Relaxed structures: P-3m1 HfTe2(0001) on Im-3m W(111)

4 cells of HfTe2(0001) on 3 of W(111), with [2-1-10] along [1-21]; the film is strained by −2.4% and −2.4% in the plane and +1.9% along its normal. The learned potential PET-MAD placed the film on the substrate, for up to three pairs of terminations. DFT then relaxed up to 6 Å on each side of the interface, with the rest of the substrate held and the rest of the film rigid, and the same atoms of each slab alone.

The interface (8 Hf, 16 Te and 39 W atoms), relaxed in r2SCAN+rVV10:
63
Lattice="0 7.7376 0 -6.7009 -3.8688 0 0 0 38.4" pbc="T T F"
W -4.463 -0.004 7.639
W -6.696 3.865 7.639
W -2.229 3.865 7.639
W -6.694 1.286 8.369
W -2.227 1.286 8.369
W -4.461 5.154 8.369
W -6.697 -1.295 9.156
W -4.463 2.573 9.156
W -2.229 6.442 9.156
W -4.463 -0.002 10.126
W -6.697 3.867 10.126
W -2.23 3.867 10.126
W -6.698 1.288 11.042
W -2.231 1.288 11.042
W -4.464 5.157 11.042
W -6.699 -1.29 11.952
W -4.465 2.579 11.952
W -2.232 6.447 11.952
W -4.467 0 12.875
W 0 0 12.875
W -2.234 3.869 12.875
W -4.473 -2.575 13.806
W -6.696 1.291 13.806
W -2.233 1.284 13.806
W -6.693 -1.296 14.7
W -2.232 -1.279 14.696
W -4.478 2.575 14.695
W -2.234 3.869 15.536
W -4.466 -0.001 15.624
W -6.699 3.868 15.635
W -2.232 1.299 16.54
W -4.461 5.15 16.539
W -0.009 5.157 16.54
W -6.699 -1.304 17.399
W -2.221 -1.277 17.396
W -4.484 2.581 17.397
W -2.239 3.872 18.052
W -4.466 -0.002 18.227
W 0 7.737 18.325
Te -5.614 -1.857 20.148
Te -2.285 -0.072 20.145
Te -5.496 1.92 20.146
Te -2.228 3.862 20.655
Hf -6.699 3.866 21.993
Hf -3.447 -1.797 22.185
Hf -6.525 0.015 22.191
Hf -3.418 1.768 22.188
Te -1.082 1.9 23.827
Te -4.509 3.854 23.823
Te -1.102 5.841 23.826
Te -4.464 -0.007 24.127
Te -5.578 -1.931 27.166
Te -2.228 0.003 27.166
Te -5.578 1.937 27.166
Te -2.228 3.872 27.166
Hf -6.695 -0.006 28.957
Hf -3.344 1.928 28.957
Hf -6.695 3.862 28.957
Hf -3.344 5.797 28.957
Te -4.461 0.001 30.749
Te -1.111 1.936 30.749
Te -4.461 3.87 30.749
Te -1.111 5.805 30.749

The strained slab of P-3m1 HfTe2(0001) alone (8 Hf and 16 Te atoms), relaxed in r2SCAN+rVV10:
24
Lattice="0 7.7376 0 -6.7009 -3.8688 0 0 0 24" pbc="T T F"
Te -5.587 -1.942 6.756
Te -2.234 -0.008 6.756
Te -5.586 1.927 6.756
Te -2.235 3.862 6.756
Hf -6.696 -0.011 8.549
Hf -3.345 1.923 8.548
Hf -3.348 5.793 8.548
Hf -6.697 3.856 8.552
Te -4.467 -0.007 10.341
Te -1.117 1.927 10.341
Te -4.466 3.861 10.341
Te -1.118 5.796 10.341
Te -5.578 -1.942 13.661
Te -2.227 -0.007 13.661
Te -5.578 1.927 13.661
Te -2.227 3.861 13.661
Hf -6.694 -0.017 15.452
Hf -3.344 1.918 15.452
Hf -6.694 3.852 15.452
Hf -3.344 5.786 15.452
Te -4.461 -0.009 17.244
Te -1.11 1.925 17.244
Te -4.461 3.86 17.244
Te -1.11 5.794 17.244
